Relaxed surfaces of Sr2Ru2O7 (Fd-3m)

Miller indices refer to the conventional cell with roughly a = 10.5 Å. A slab's termination, or an adsorbate's site, needn't be the most stable one. Unless it was free, the lattice is the bulk crystal's, which may come from another functional.

A (111) slab (28 O, 8 Ru and 8 Sr atoms, net moment 2.1 μB), relaxed in RPBE with the first 18 atoms held:
44
Lattice="7.4954 0 0 -3.7363 6.4978 0 0 0 26.1414" pbc="T T F"
Sr 0 0 11.169
Sr 3.748 0 11.169
Sr -1.868 3.249 11.169
Ru 1.88 3.249 11.169
O -1.856 5.41 11.93
O 0.476 2.435 12.317
O 3.315 2.418 12.294
O 1.886 4.871 12.317
O 7.065 0.249 13.824
O 4.224 0.266 13.849
O 5.634 2.703 13.849
Ru 0.013 2.161 14.231
Ru 3.76 2.161 14.231
Sr -1.856 5.41 14.231
Ru 1.892 5.41 14.231
O 1.887 1.619 14.614
O 0.456 4.073 14.638
O 3.296 4.055 14.614
O 0.476 2.444 7.787
O 3.283 2.437 7.803
O 1.878 4.866 7.787
Sr 5.621 1.084 7.904
Ru 1.87 1.154 8.218
O -1.876 3.79 8.206
Ru 0.06 4.302 8.214
Ru 3.691 4.301 8.218
O -3.298 6.244 8.225
O -0.462 6.235 8.206
O 5.622 1.084 10.137
O 1.867 1.573 10.084
O 0.43 4.088 10.073
O 3.326 4.095 10.084
O -0.405 1.864 16.094
O 4.147 1.937 16.077
O 1.941 5.919 16.094
O -1.851 5.407 16.668
Sr 0.079 4.29 17.329
Ru 5.764 1.001 17.393
Sr 1.96 1.117 17.367
Sr 3.768 4.242 17.367
O 4.323 0.276 18.19
O 5.675 2.613 18.19
O 7.087 0.236 18.303
O 1.894 3.24 18.332

A (111) slab with O added as an adsorbate (29 O, 8 Ru and 8 Sr atoms, net moment 2.8 μB), relaxed in RPBE with the first 30 atoms held:
45
Lattice="7.4954 0 0 -3.7363 6.4978 0 0 0 26.1414" pbc="T T F"
O 7.09 0.235 6.589
O 1.896 3.239 6.56
O 4.325 0.275 6.701
O 5.677 2.611 6.701
Ru 5.767 1 7.499
Sr 1.962 1.116 7.524
Sr 3.77 4.24 7.524
Sr 0.081 4.289 7.561
O -1.849 5.406 8.224
O -0.404 1.864 8.797
O 4.148 1.937 8.814
O 1.942 5.919 8.797
O 1.887 1.619 10.278
O 0.456 4.073 10.253
O 3.296 4.055 10.278
Ru 0.013 2.161 10.66
Ru 3.76 2.161 10.66
Sr -1.856 5.41 10.66
Ru 1.892 5.41 10.66
O 4.224 0.266 11.043
O 5.634 2.703 11.043
O 7.065 0.249 11.067
O 0.476 2.435 12.574
O 3.315 2.418 12.597
O 1.886 4.871 12.574
O -1.856 5.41 12.962
Sr 0 0 13.722
Sr 3.748 0 13.722
Sr -1.868 3.249 13.722
Ru 1.88 3.249 13.722
O 5.631 1.078 14.751
O 1.882 1.518 14.751
O 3.382 4.108 14.75
O 0.575 4.004 15.012
O -3.195 6.184 16.526
Ru 1.903 1.124 16.595
O -1.871 3.715 16.567
Ru 3.732 4.286 16.595
O -0.396 6.268 16.568
Ru 0.063 4.301 16.896
Sr 5.654 1.066 17.015
O 3.286 2.436 16.99
O 0.527 2.277 17.17
O 2.047 4.906 17.169
O -0.133 4.412 18.608

A (111) slab with CO added as an adsorbate (1 C, 29 O, 8 Ru and 8 Sr atoms, net moment 0.6 μB), relaxed in RPBE with the first 30 atoms held:
46
Lattice="7.4954 0 0 -3.7363 6.4978 0 0 0 26.1414" pbc="T T F"
O 7.09 0.235 6.589
O 1.896 3.239 6.56
O 4.325 0.275 6.701
O 5.677 2.611 6.701
Ru 5.767 1 7.499
Sr 1.962 1.116 7.524
Sr 3.77 4.24 7.524
Sr 0.081 4.289 7.561
O -1.849 5.406 8.224
O -0.404 1.864 8.797
O 4.148 1.937 8.814
O 1.942 5.919 8.797
O 1.887 1.619 10.278
O 0.456 4.073 10.253
O 3.296 4.055 10.278
Ru 0.013 2.161 10.66
Ru 3.76 2.161 10.66
Sr -1.856 5.41 10.66
Ru 1.892 5.41 10.66
O 4.224 0.266 11.043
O 5.634 2.703 11.043
O 7.065 0.249 11.067
O 0.476 2.435 12.574
O 3.315 2.418 12.597
O 1.886 4.871 12.574
O -1.856 5.41 12.962
Sr 0 0 13.722
Sr 3.748 0 13.722
Sr -1.868 3.249 13.722
Ru 1.88 3.249 13.722
O 5.628 1.08 14.759
O 1.866 1.523 14.783
O 3.369 4.121 14.783
O 0.54 4.022 14.902
Ru 1.926 1.114 16.618
Ru 3.754 4.273 16.618
O -3.199 6.187 16.565
O -1.882 3.722 16.701
O -0.405 6.275 16.698
Sr 5.671 1.056 17.002
O 3.307 2.424 16.996
Ru 0.136 4.258 17.005
O 0.555 2.296 17.219
O 2.046 4.872 17.219
C -0.205 4.454 18.827
O -0.416 4.575 19.965

A (111) slab with CO added as an adsorbate (1 C, 29 O, 8 Ru and 8 Sr atoms, net moment 1.4 μB), relaxed in RPBE with the first 30 atoms held:
46
Lattice="7.4954 0 0 -3.7363 6.4978 0 0 0 26.1414" pbc="T T F"
O 7.09 0.235 6.589
O 1.896 3.239 6.56
O 4.325 0.275 6.701
O 5.677 2.611 6.701
Ru 5.767 1 7.499
Sr 1.962 1.116 7.524
Sr 3.77 4.24 7.524
Sr 0.081 4.289 7.561
O -1.849 5.406 8.224
O -0.404 1.864 8.797
O 4.148 1.937 8.814
O 1.942 5.919 8.797
O 1.887 1.619 10.278
O 0.456 4.073 10.253
O 3.296 4.055 10.278
Ru 0.013 2.161 10.66
Ru 3.76 2.161 10.66
Sr -1.856 5.41 10.66
Ru 1.892 5.41 10.66
O 4.224 0.266 11.043
O 5.634 2.703 11.043
O 7.065 0.249 11.067
O 0.476 2.435 12.574
O 3.315 2.418 12.597
O 1.886 4.871 12.574
O -1.856 5.41 12.962
Sr 0 0 13.722
Sr 3.748 0 13.722
Sr -1.868 3.249 13.722
Ru 1.88 3.249 13.722
O 5.625 1.066 14.774
O 0.419 4.082 14.794
O 3.364 4.098 14.812
O 1.991 1.629 14.876
O -1.879 3.672 16.571
Ru -0.02 4.286 16.625
O -3.378 6.381 16.639
Ru 3.544 4.075 16.726
O -0.532 6.208 16.656
Ru 1.937 1.279 16.764
Sr 5.531 1.095 17.004
O 0.509 2.49 17.106
O 1.768 4.822 17.082
O 3.359 2.37 17.425
C 4.215 5.617 17.715
O -2.892 5.868 18.84

A (111) slab with CO added as an adsorbate (1 C, 29 O, 8 Ru and 8 Sr atoms, net moment 0.3 μB), relaxed in RPBE with the first 32 atoms held:
46
Lattice="7.4954 0 0 -3.7363 6.4978 0 0 0 26.1414" pbc="T T F"
O 0.477 2.444 6.537
O 1.878 4.866 6.537
O 3.284 2.437 6.553
Sr 5.622 1.084 6.654
Ru 1.871 1.153 6.968
O -1.876 3.79 6.956
Ru 0.06 4.302 6.964
Ru 3.692 4.301 6.968
O -3.297 6.243 6.975
O -0.461 6.235 6.956
O 1.867 1.573 8.834
O 0.43 4.087 8.823
O 3.327 4.095 8.834
O 5.622 1.084 8.886
Sr 0 0 9.919
Sr 3.748 0 9.919
Sr -1.868 3.249 9.919
Ru 1.88 3.249 9.919
O -1.856 5.41 10.68
O 3.315 2.418 11.044
O 0.476 2.435 11.067
O 1.886 4.871 11.067
O 7.065 0.249 12.574
O 4.224 0.266 12.599
O 5.634 2.703 12.599
Ru 0.013 2.161 12.981
Ru 3.76 2.161 12.981
Sr -1.856 5.41 12.981
Ru 1.892 5.41 12.981
O 1.887 1.619 13.364
O 0.456 4.073 13.388
O 3.296 4.055 13.364
O -0.34 1.932 14.891
O 4.079 1.976 14.918
O 1.914 5.831 14.891
O -1.85 5.405 15.388
Sr 1.896 1.062 15.938
Sr 0.018 4.325 15.919
Sr 3.784 4.323 15.94
Ru 5.659 1.061 16.175
O 4.23 0.249 17.016
O 5.651 2.704 17.016
O 7.061 0.251 17.056
O 1.864 3.248 18.221
C 1.823 3.25 19.403
O 1.783 3.254 20.567

A (111) slab (28 O, 8 Ru and 8 Sr atoms, net moment 2.1 μB), relaxed in RPBE with the first 30 atoms held:
44
Lattice="7.4954 0 0 -3.7363 6.4978 0 0 0 26.1414" pbc="T T F"
O 7.09 0.235 6.589
O 1.896 3.239 6.56
O 4.325 0.275 6.701
O 5.677 2.611 6.701
Ru 5.767 1 7.499
Sr 1.962 1.116 7.524
Sr 3.77 4.24 7.524
Sr 0.081 4.289 7.561
O -1.849 5.406 8.224
O -0.404 1.864 8.797
O 4.148 1.937 8.814
O 1.942 5.919 8.797
O 1.887 1.619 10.278
O 0.456 4.073 10.253
O 3.296 4.055 10.278
Ru 0.013 2.161 10.66
Ru 3.76 2.161 10.66
Sr -1.856 5.41 10.66
Ru 1.892 5.41 10.66
O 4.224 0.266 11.043
O 5.634 2.703 11.043
O 7.065 0.249 11.067
O 0.476 2.435 12.574
O 3.315 2.418 12.597
O 1.886 4.871 12.574
O -1.856 5.41 12.962
Sr 0 0 13.722
Sr 3.748 0 13.722
Sr -1.868 3.249 13.722
Ru 1.88 3.249 13.722
O 5.624 1.084 14.755
O 1.868 1.574 14.809
O 0.429 4.087 14.816
O 3.326 4.094 14.808
Ru 1.873 1.154 16.673
O -1.874 3.788 16.681
Ru 0.062 4.302 16.676
Ru 3.695 4.302 16.672
O -3.293 6.242 16.667
O -0.458 6.236 16.682
Sr 5.623 1.084 16.988
O 0.478 2.445 17.106
O 3.286 2.436 17.086
O 1.879 4.867 17.101

A (111) slab with Cl added as an adsorbate (1 Cl, 28 O, 8 Ru and 8 Sr atoms, net moment 1.1 μB), relaxed in RPBE with the first 32 atoms held:
45
Lattice="7.4954 0 0 -3.7363 6.4978 0 0 0 26.1414" pbc="T T F"
O 0.477 2.444 6.537
O 1.878 4.866 6.537
O 3.284 2.437 6.553
Sr 5.622 1.084 6.654
Ru 1.871 1.153 6.968
O -1.876 3.79 6.956
Ru 0.06 4.302 6.964
Ru 3.692 4.301 6.968
O -3.297 6.243 6.975
O -0.461 6.235 6.956
O 1.867 1.573 8.834
O 0.43 4.087 8.823
O 3.327 4.095 8.834
O 5.622 1.084 8.886
Sr 0 0 9.919
Sr 3.748 0 9.919
Sr -1.868 3.249 9.919
Ru 1.88 3.249 9.919
O -1.856 5.41 10.68
O 3.315 2.418 11.044
O 0.476 2.435 11.067
O 1.886 4.871 11.067
O 7.065 0.249 12.574
O 4.224 0.266 12.599
O 5.634 2.703 12.599
Ru 0.013 2.161 12.981
Ru 3.76 2.161 12.981
Sr -1.856 5.41 12.981
Ru 1.892 5.41 12.981
O 1.887 1.619 13.364
O 0.456 4.073 13.388
O 3.296 4.055 13.364
O -0.376 1.896 14.86
O 4.123 1.951 14.857
O 1.928 5.879 14.86
O -1.852 5.407 15.408
Sr 1.933 1.09 16.032
Sr 0.042 4.312 16.007
Sr 3.778 4.279 16.032
Ru 5.721 1.026 16.158
O 4.284 0.277 16.948
O 5.654 2.646 16.948
O 7.067 0.248 17.032
O 1.885 3.246 17.363
Cl 1.865 3.257 19.068

A (111) slab with Cl added as an adsorbate (1 Cl, 28 O, 8 Ru and 8 Sr atoms, net moment 2.3 μB), relaxed in RPBE with the first 30 atoms held:
45
Lattice="7.4954 0 0 -3.7363 6.4978 0 0 0 26.1414" pbc="T T F"
O 7.09 0.235 6.589
O 1.896 3.239 6.56
O 4.325 0.275 6.701
O 5.677 2.611 6.701
Ru 5.767 1 7.499
Sr 1.962 1.116 7.524
Sr 3.77 4.24 7.524
Sr 0.081 4.289 7.561
O -1.849 5.406 8.224
O -0.404 1.864 8.797
O 4.148 1.937 8.814
O 1.942 5.919 8.797
O 1.887 1.619 10.278
O 0.456 4.073 10.253
O 3.296 4.055 10.278
Ru 0.013 2.161 10.66
Ru 3.76 2.161 10.66
Sr -1.856 5.41 10.66
Ru 1.892 5.41 10.66
O 4.224 0.266 11.043
O 5.634 2.703 11.043
O 7.065 0.249 11.067
O 0.476 2.435 12.574
O 3.315 2.418 12.597
O 1.886 4.871 12.574
O -1.856 5.41 12.962
Sr 0 0 13.722
Sr 3.748 0 13.722
Sr -1.868 3.249 13.722
Ru 1.88 3.249 13.722
O 5.63 1.079 14.775
O 1.89 1.545 14.758
O 3.362 4.089 14.758
O 0.492 4.052 14.863
O -1.869 3.782 16.541
O -0.451 6.233 16.541
Ru 1.895 1.135 16.614
Ru 3.72 4.289 16.614
O -3.265 6.225 16.575
Ru 0.068 4.296 16.793
O 3.303 2.425 17.006
Sr 5.643 1.072 17.052
O 0.521 2.386 17.086
O 1.95 4.856 17.086
Cl -0.357 4.542 19.122
